Relaxed structures: amorphous B45N40H10C5 at 2.497 g/cm³

A learned potential made each cell by melting and quenching, and DFT then relaxed it at 0 K.

A cell of the glass, at a fixed density (B48C5H11N43), relaxed in r2SCAN+rVV10:
107
Lattice="9.2557 0 0 0 9.2557 0 0 0 9.2557" pbc="T T T"
C 1.607 5.411 0.121
H 1.81 1.932 0.155
N 6.547 7.443 0.172
B 5.504 6.398 0.331
B 2.123 3.945 0.358
N 3.804 1.215 0.543
B 5.155 1.677 0.475
H 0.597 5.522 0.489
B 9.062 7.615 0.527
N 2.552 6.328 0.718
B 2.409 7.798 0.844
H 4.23 8.43 0.865
C 7.461 1.43 0.979
N 3.375 4.126 1.054
B 7.939 5.698 1.138
B 3.619 5.58 1.233
C 7.649 7.317 1.16
N 5.46 2.792 1.388
B 8.872 1.314 1.481
N 0.891 8.02 1.544
B 6.861 2.715 1.562
N 4.879 6.244 1.609
B 0.856 0.249 1.655
N 3.59 8.343 1.663
B 3.457 0.619 1.945
B 4.295 3.454 1.948
N 0.049 2.489 2.258
N 8.229 4.94 2.299
N 1.919 0.983 2.419
B 8.117 3.425 2.406
B 4.702 7.547 2.492
B 7.193 8.013 2.495
N 5.887 8.547 2.505
B 1.376 2.467 2.733
B 1.154 7.401 2.881
B 5.637 0.519 3.131
N 4.296 0.996 3.148
N 3.885 3.676 3.358
N 0.862 6.121 3.416
B 7.088 2.842 3.501
B 8.968 5.229 3.486
B 2.066 0.287 3.735
B 2.434 3.597 3.669
N 2.037 8.163 3.716
N 7.902 8.261 3.766
N 6.715 1.312 3.893
N 4.415 7.253 3.984
B 7.799 0.353 4.28
B 4.869 4.095 4.366
B 3.087 7.402 4.45
B 3.838 1.36 4.453
N 6.302 3.632 4.48
B 1.714 5.827 4.526
B 5.285 6.29 4.707
N 8.71 4.608 4.808
N 6.742 6.193 4.847
B 7.766 7.244 4.848
N 2.494 1.034 4.884
N 2.002 4.425 4.874
B 6.076 2.183 5.106
B 7.27 4.777 5.28
N 4.562 5.126 5.285
N 8.664 0.664 5.387
N 4.68 1.889 5.449
N 2.506 6.568 5.435
B 0.597 4.371 5.713
H 0.881 2.265 5.814
B 3.179 5.267 5.801
B 0.129 8.76 5.919
N 8.698 7.48 5.963
B 2.376 0.628 6.28
N 6.82 1.975 6.402
B 8.198 1.421 6.503
N 0.967 3.02 6.497
H 1.972 3.157 6.613
N 1.331 8.982 6.653
H 5.164 9.151 6.698
H 6.321 1.181 6.841
B 4.237 2.149 6.806
H 6.025 7.623 6.798
N 7.226 4.455 6.912
N 0.467 5.354 7.057
B 9.176 6.781 7.135
N 3.225 1.219 7.299
B 6.443 3.165 7.317
N 3.028 4.937 7.283
C 5.397 8.32 7.363
N 4.945 3.224 7.519
H 4.447 7.789 7.496
N 8.745 1.543 7.811
B 4.362 4.54 7.847
B 8.533 4.644 7.829
B 0.493 2.633 7.933
B 1.786 5.306 7.862
B 1.271 8.46 7.982
B 6.672 5.247 8.113
H 8.948 3.606 8.326
N 5.312 5.502 8.432
N 0.167 7.577 8.368
H 7.016 2.944 8.485
B 3.142 0.656 8.662
B 7.606 1.744 8.717
B 6.196 8.625 8.722
N 2.279 8.778 8.911
N 1.481 2.803 9.028
N 7.796 5.242 8.98
C 6.433 0.84 9.219

A cell of the glass, at a fixed density (B49C6H10N43), relaxed in r2SCAN+rVV10:
108
Lattice="9.3118 0 0 0 9.3118 0 0 0 9.3118" pbc="T T T"
N 6.33 4.043 0.304
H 2.198 5.435 0.326
N 3.813 0.346 0.409
C 2.406 4.346 0.381
N 6.261 0.963 0.705
B 4.067 8.114 0.682
B 0.559 0.432 0.755
B 9.305 3.74 0.815
N 7.361 8.034 0.844
B 7.479 0.19 0.854
N 3.776 4.169 0.886
N 1.4 3.703 1.21
B 0.462 7.157 1.155
N 1.09 8.449 1.232
N 8.627 0.893 1.327
B 7.023 4.841 1.256
N 8.363 4.49 1.573
B 3.63 1.134 1.672
H 2.509 1.278 2.029
B 6.045 1.627 1.994
N 6.503 6.003 2.059
B 3.723 7.397 2.095
B 7.056 7.36 2.074
B 3.705 4.609 2.346
N 4.695 1.604 2.45
B 8.524 1.883 2.396
N 0.461 6.411 2.392
B 1.625 3.317 2.568
B 8.93 5.295 2.574
N 3.574 6.078 2.565
B 1.496 8.631 2.596
H 5.064 4.292 2.674
N 7.138 2.019 2.856
H 7.534 9.157 2.938
N 2.782 8.089 3.047
B 5.827 5.234 3.079
C 0.435 2.482 3.232
N 2.752 3.912 3.276
N 7.36 8.21 3.303
B 2.637 6.632 3.463
N 0.646 9.179 3.557
B 4.451 1.85 3.893
B 0.876 1.204 4.049
N 8.781 5.155 4.012
B 0.413 6.432 4.011
B 8.891 8.333 4.13
B 3.588 8.81 4.135
B 6.835 2.527 4.204
N 4.965 8.145 4.279
N 3.462 0.943 4.379
B 9.265 3.508 4.449
N 6.174 5.023 4.387
B 6.329 8.54 4.374
N 5.434 2.656 4.582
N 1.883 6.135 4.563
B 2.376 4.514 4.658
B 7.515 5.475 4.743
N 7.964 2.914 5.069
N 1.183 3.774 5.311
B 5.328 4.023 5.259
N 1.298 1.194 5.514
B 4.459 7.756 5.535
C 8.41 8.975 5.514
N 3.801 4.566 5.556
N 3.064 8.264 5.589
C 6.943 9.172 5.579
B 2.822 0.561 5.679
B 8.855 7.41 5.657
N 7.706 6.412 5.766
B 1.64 2.618 5.932
B 2.077 7.006 5.896
B 0.007 0.723 6.125
N 0.768 7.393 6.444
B 7.918 2.622 6.476
B 3.997 5.726 6.487
N 5.098 6.797 6.506
H 4.492 1.548 6.716
B 6.652 6.61 6.676
B 6.296 0.076 6.819
N 2.733 2.669 6.832
B 3.634 3.762 6.826
C 3.422 1.41 6.885
B 5.786 3.805 6.882
N 8.883 1.706 7.101
C 2.739 6.164 7.13
H 1.97 5.414 7.314
N 6.947 3.168 7.373
B 0.834 8.171 7.586
N 4.677 3.999 7.809
H 3.41 1.024 7.911
H 9.22 8.829 7.939
N 5.578 9.119 7.925
B 5.363 7.475 7.987
N 6.75 6.867 8.059
B 2.996 7.267 8.144
N 2.131 8.383 8.206
B 0.155 2.031 8.353
H 0.153 5.949 8.63
B 7.322 3.388 8.72
H 2.321 3.942 8.685
B 2.391 0.324 8.807
N 4.244 7.255 8.904
N 8.744 3.111 9.008
B 7.75 7.145 9.036
N 1.235 1.212 9.075
B 5.245 0.479 9.152
N 9.077 6.665 9.232
B 4.876 4.087 9.263

A cell of the glass, at a fixed density (B48C5H11N43), relaxed in r2SCAN+rVV10:
107
Lattice="9.2557 0 0 0 9.2557 0 0 0 9.2557" pbc="T T T"
N 1.002 1.383 0.117
N 0.946 7.592 0.089
N 3.315 0.829 0.175
N 5.453 8.812 0.346
C 6.614 3.463 0.445
C 3.89 3.628 0.388
B 9.002 6.859 0.395
B 3.723 5.138 0.531
B 6.408 6.354 0.478
B 2.107 6.966 0.621
N 2.372 5.565 0.84
B 7.137 1.947 0.876
N 3.283 7.801 0.972
H 3.253 3.067 1.062
B 1.134 4.769 1.248
N 9.207 5.675 1.24
H 8.292 2.268 1.34
B 3.02 0.019 1.35
B 1.372 1.961 1.37
N 0.989 3.384 1.715
B 5.508 0.116 1.809
B 6.54 4.266 1.808
N 6.672 5.858 1.809
H 3.688 7.322 1.787
N 6.164 1.415 1.96
H 4.589 3.908 2.009
B 8.166 5.505 2.216
N 2.089 0.904 2.305
B 8.939 2.994 2.347
H 7.17 8.343 2.41
B 3.575 0.972 2.646
N 5.362 3.912 2.673
N 7.922 4.075 2.67
B 5.891 6.724 2.732
N 6.231 8.196 2.798
B 5.557 2.397 3.008
H 8.248 6.42 3.175
N 9 1.875 3.318
N 4.141 1.995 3.337
N 4.861 6.315 3.529
B 1.09 1.283 3.746
B 7.772 1.481 3.894
B 3.128 2.905 3.932
B 4.723 4.807 3.87
B 7.429 3.875 4.044
H 0.464 5.618 4.015
N 3.293 4.32 4.069
N 6.676 2.531 4.209
N 3.014 7.817 4.286
B 6.39 8.634 4.3
N 7.615 0.146 4.418
N 1.902 2.369 4.375
B 8.636 6.029 4.384
B 4.365 7.438 4.374
N 0.862 0.1 4.692
B 8.82 8.659 4.654
N 7.685 4.972 4.9
B 2.379 5.053 4.919
B 2.445 6.7 5.043
N 8.68 7.332 5.132
N 5.374 4.628 5.228
N 5.356 8.212 5.189
B 2.158 8.693 5.168
B 1.236 3.021 5.464
B 5.966 2.273 5.563
N 1.399 4.403 5.8
B 6.564 5.154 5.786
N 4.503 2.406 5.864
B 4.592 3.844 6.113
N 1.756 7.446 6.101
H 7.839 1.929 6.208
N 2.622 0.413 6.267
B 0.926 0.716 6.278
N 0.469 2.113 6.263
B 0.328 7.095 6.253
B 3.372 1.711 6.508
N 6.893 2 6.554
B 5.249 8.343 6.695
H 7.293 8.776 6.765
B 0.471 4.818 6.901
N 6.517 5.691 7.146
N 9.103 6.115 7.172
B 2.685 8.4 7.25
N 6.454 8.891 7.34
N 4.265 4.473 7.362
N 0.278 9.252 7.436
C 9.244 2.472 7.509
N 2.785 2.409 7.635
N 4.122 8.003 7.574
B 7.734 6.302 7.711
B 6.58 1.27 7.778
B 5.232 5.46 7.827
C 0.004 3.768 7.854
B 3.469 3.545 8.162
B 1.251 8.464 8.203
B 9.044 1.173 8.404
N 5.314 1.754 8.359
B 2.301 1.531 8.74
H 8.914 4.046 8.833
B 6.877 8.699 8.831
H 7.29 3.822 8.929
B 4.65 0.748 9.037
N 7.579 0.931 8.979
C 7.542 7.164 9.054
B 4.442 7.704 9.065
B 5.276 2.953 9.171
N 4.942 6.124 9.204

A cell of the glass, at a fixed density (B48C5H11N43), relaxed in r2SCAN+rVV10:
107
Lattice="9.2557 0 0 0 9.2557 0 0 0 9.2557" pbc="T T T"
C 4.243 7.702 0.044
B 2.91 4.821 0.148
B 6.887 0.139 0.181
N 8.024 1.035 0.279
B 1.474 1.134 0.301
B 3.551 8.895 0.531
B 5.257 4.813 0.757
H 1.205 7.11 0.915
B 5.426 7.368 0.859
B 4.912 2.331 1.155
N 2.252 4.061 1.241
N 5.772 6.039 1.258
N 6.32 8.601 1.378
H 5.796 1.467 1.523
B 2.311 2.643 1.516
N 5.513 3.598 1.491
N 1.137 1.681 1.639
B 8.549 1.341 1.803
C 3.859 0.366 1.931
N 3.66 1.952 1.922
B 7.609 8.247 2.104
B 5.467 0.364 2.275
N 9.161 4.815 2.345
B 1.327 4.559 2.355
N 7.829 6.881 2.378
N 8.493 0.001 2.502
B 6.548 6.156 2.542
B 9.102 6.339 2.638
N 2.671 9.084 2.607
N 7.904 2.45 2.694
B 8.062 3.934 2.673
B 2.29 7.708 2.793
B 1.767 0.919 2.947
B 5.602 3.883 2.878
N 0.882 7.372 2.93
N 3.413 6.819 3.036
N 6.79 4.684 3.229
B 3.563 2.553 3.359
B 0.189 8.624 3.488
H 0.878 0.531 3.643
N 5.962 0.836 3.607
N 1.934 4.832 3.627
N 5.812 7.024 3.617
B 3.051 5.647 3.694
B 6.983 1.864 3.767
N 4.567 3.522 3.804
B 4.51 7.505 3.753
N 2.369 1.996 3.907
H 6.481 7.531 4.196
B 6.897 5.202 4.611
B 5.057 0.519 4.723
H 3.809 5.511 4.697
N 4.235 8.602 4.71
B 1.463 2.561 4.884
B 1.346 4.34 4.987
N 0.009 8.561 5.014
N 7.059 2.453 5.118
B 4.435 4.303 5.08
N 8.164 5.621 5.067
B 8.458 2.919 5.277
N 0.236 1.892 5.389
C 8.999 4.39 5.356
N 5.733 5.151 5.588
N 2.171 7.425 5.592
B 3.082 8.572 5.597
B 9.008 0.505 5.769
N 4.852 1.488 5.796
B 0.75 7.562 5.833
B 5.956 2.353 6.067
B 3.095 3.902 6.127
B 2.91 6.346 6.125
N 2.193 5.053 6.213
B 7.977 6.285 6.444
B 5.534 6.607 6.376
B 3.548 1.52 6.458
N 6.79 7.339 6.512
N 2.816 0.33 6.565
B 6.401 4.519 6.824
N 0.161 6.693 6.945
N 4.172 6.656 6.855
N 8.235 0.357 7.008
N 2.829 2.723 6.97
B 8.769 4.312 6.971
B 7.094 8.661 7.132
N 5.823 3.268 7.207
N 7.566 5.066 7.332
B 1.375 5.311 7.444
B 1.473 2.706 7.614
H 1.157 8.523 7.59
B 1.878 0.189 7.726
C 0.62 3.951 7.911
B 8.682 1.055 8.23
N 0.884 1.457 8.178
B 4.82 3.346 8.215
B 3.627 6.807 8.244
N 6.255 9.107 8.196
B 0.104 7.147 8.387
H 5.415 8.522 8.359
H 5.306 1.336 8.512
C 2.244 6.022 8.617
H 8.408 7.692 8.84
H 3.725 1.625 8.868
N 4.662 2.04 8.929
H 0.266 3.977 8.945
N 4.31 4.554 8.875
N 2.445 0.252 9.132
N 1.133 6.749 9.229

A cell of the glass, at a fixed density (B49C6H11N44), relaxed in r2SCAN+rVV10:
110
Lattice="9.35 0 0 0 9.35 0 0 0 9.35" pbc="T T T"
B 7.496 5.762 0.016
H 3.609 8.072 0.019
N 7.214 0.339 0.138
B 1.5 8.397 0.069
N 2.932 8.837 0.093
N 0.597 0.156 0.303
N 7.783 2.772 0.343
B 3.608 2.746 0.573
N 6.115 5.639 0.64
B 7.148 8.27 0.631
H 4.514 7.09 0.725
B 5.608 4.216 0.84
N 8.574 5.12 0.848
B 7.772 1.394 0.915
B 1.684 3.576 0.922
B 8.697 3.716 0.967
B 2.81 5.071 1.071
N 4.123 1.522 1.298
B 3.304 0.249 1.496
B 0.545 0.601 1.709
N 0.492 3.237 1.691
N 2.908 3.695 1.768
N 2.661 6.378 1.762
N 6.465 7.883 1.821
B 3.971 6.986 1.928
B 6.28 6.418 2.048
B 5.26 1.973 2.095
N 5.581 3.554 2.133
N 8.521 1.001 2.173
B 8.732 5.687 2.162
N 1.876 0.486 2.322
N 4.046 8.458 2.332
B 1.775 6.666 2.771
B 5.627 8.698 2.799
H 7.136 4.727 2.851
N 7.417 5.719 2.91
N 4.95 6.03 2.859
B 4.87 4.481 2.975
N 0.508 6.027 2.985
C 6.002 0.948 3.052
B 0.593 3.064 3.102
B 7.598 0.633 3.241
B 2.894 3.405 3.202
B 2.357 1.251 3.493
B 3.29 8.645 3.579
N 1.83 2.563 3.73
N 3.974 3.92 3.945
N 2.249 7.539 3.925
N 9.092 3.885 3.984
B 0.551 5.122 4.116
N 3.482 0.61 4.212
H 1.374 8.072 4.162
B 5.009 1.09 4.29
B 4.814 6.701 4.272
C 5.592 7.982 4.302
C 8.141 8.926 4.34
B 7.414 6.121 4.404
H 0.687 0.514 4.659
H 3.844 4.441 4.81
B 7.159 7.722 4.785
C 0.058 9.003 4.909
B 8.085 3.754 4.961
H 5.234 8.598 5.138
N 1.466 5.291 5.184
B 2.434 6.543 5.218
N 7.38 5.002 5.341
N 3.924 6.296 5.39
N 5.412 1.578 5.564
N 7.899 2.535 5.719
H 3.472 3.073 5.966
B 0.441 8.029 6.049
B 6.56 2.179 6.211
B 1.343 4.458 6.398
N 1.833 7.434 6.391
B 7.427 8.017 6.393
H 2.557 8.145 6.53
H 1.747 0.714 6.617
B 4.4 1.421 6.6
B 9.026 2.247 6.599
N 0.937 3.041 6.708
B 6.723 4.889 6.681
B 4.618 6.051 6.684
N 5.305 4.74 6.832
N 3.57 2.618 6.875
N 8.756 7.616 6.921
N 6.631 8.887 7.231
N 4.23 0.209 7.412
B 5.268 8.483 7.486
N 1.834 0.885 7.625
N 8.719 1.177 7.607
B 2.113 2.48 7.588
N 6.227 2.517 7.588
B 4.947 3.464 7.647
N 1.764 5.174 7.594
B 1.646 6.57 7.639
H 8.544 4.649 7.779
N 4.861 7.053 7.762
N 7.533 4.678 7.965
B 7.393 0.489 8.055
B 3.053 0.227 8.173
B 8.94 7.401 8.324
B 0.478 0.766 8.368
B 7.124 3.24 8.491
N 1.036 7.279 8.743
B 2.356 4.551 8.819
N 2.28 2.953 9
B 4.859 6.207 9.101
C 4.624 3.693 9.151
C 3.845 5.026 9.22
N 7.812 7.231 9.187

A cell of the glass, at a fixed density (B50C5H11N43), relaxed in r2SCAN+rVV10:
109
Lattice="9.3113 0 0 0 9.3113 0 0 0 9.3113" pbc="T T T"
N 4.685 3.835 0.025
N 8.733 5.017 0.163
B 3.155 3.338 0.31
N 1.99 4.515 0.271
N 8.121 7.417 0.295
N 7.355 0.971 0.426
N 1.109 0.162 0.533
N 0.14 2.623 0.491
B 4.264 7.773 0.477
H 8.287 8.375 0.603
B 8.883 6.332 0.781
B 6.522 1.331 1.581
B 4.916 3.817 1.723
N 3.358 3.381 1.913
B 2.162 4.443 1.938
B 1.047 0.135 1.956
B 9.198 2.582 2.027
N 4.242 7.73 2.045
N 0.232 6.304 2.061
N 6.059 2.707 2.201
H 3.138 2.474 2.322
N 5.137 5.149 2.409
B 1.546 6.777 2.449
N 5.785 0.476 2.495
B 9.102 5.008 2.483
N 2.563 5.777 2.473
N 0.42 1.245 2.584
N 0.778 3.895 2.661
B 6.416 5.73 2.689
H 7.526 7.659 2.693
B 7.516 3.112 2.755
N 7.663 4.783 2.849
B 3.992 6.093 2.859
C 1.708 8.317 2.892
B 3.25 8.375 2.906
B 5.414 8.351 2.891
C 6.595 7.253 3.104
B 5.527 1.678 3.243
H 3.876 3.903 3.836
B 0.112 1.096 3.967
H 2.112 2.858 4.125
B 0.894 3.428 4.148
N 4.051 8.724 4.108
B 7.633 4.233 4.244
H 6.889 7.159 4.152
N 4.07 6.334 4.41
B 1.133 8.382 4.392
B 8.033 2.671 4.568
N 9.146 9.096 4.624
C 4.937 1.717 4.692
N 0.144 2.309 4.728
H 1.528 5.395 4.739
B 3.762 0.704 4.805
N 3.779 3.959 4.85
B 3.664 7.572 5.064
B 2.362 3.477 5.248
N 1.235 4.546 5.226
B 6.246 1.139 5.346
N 6.741 4.579 5.297
B 4.193 5.304 5.342
B 4.571 2.93 5.539
N 2.041 7.744 5.479
N 6.588 9.078 5.489
B 8.086 8.989 5.628
C 2.613 0.956 5.761
N 7.157 2.212 5.751
B 6.426 3.38 6.019
B 5.977 7.931 6.104
B 6.246 5.589 6.161
C 2.24 2.325 6.33
B 2.078 9.024 6.289
N 6.887 6.849 6.373
N 4.479 7.687 6.507
B 0.53 4.886 6.56
N 0.12 6.311 6.701
B 8.276 7.13 6.72
N 5.133 3.417 6.845
B 1.431 7.047 6.838
B 4.872 5.039 6.881
H 4.117 8.56 6.924
B 0.823 2.482 7.046
N 8.404 8.583 6.968
H 2.904 2.598 7.156
B 0.144 0.006 7.511
N 0.481 3.84 7.51
B 3.903 6.396 7.493
H 7.501 3.266 7.598
N 2.406 6.212 7.554
N 1.425 8.582 7.589
N 0.091 1.436 7.854
H 5.436 8.075 8.202
B 5.497 2.857 8.416
N 7.131 3.224 8.563
N 5.134 1.365 8.662
B 5.009 5.289 8.83
B 2.584 5.709 8.877
B 2.008 8.835 8.948
B 3.73 0.982 8.986
B 8.224 2.029 9.029
B 6.134 0.423 9.108
B 0.509 4.03 9.076
B 7.423 4.668 9.064
N 6.412 5.689 9.12
N 3.974 6.363 9.128
N 2.68 1.993 9.159
N 5.778 8.202 9.157
N 3.421 8.865 9.161
B 1.173 1.585 9.287
B 6.801 7.077 9.28
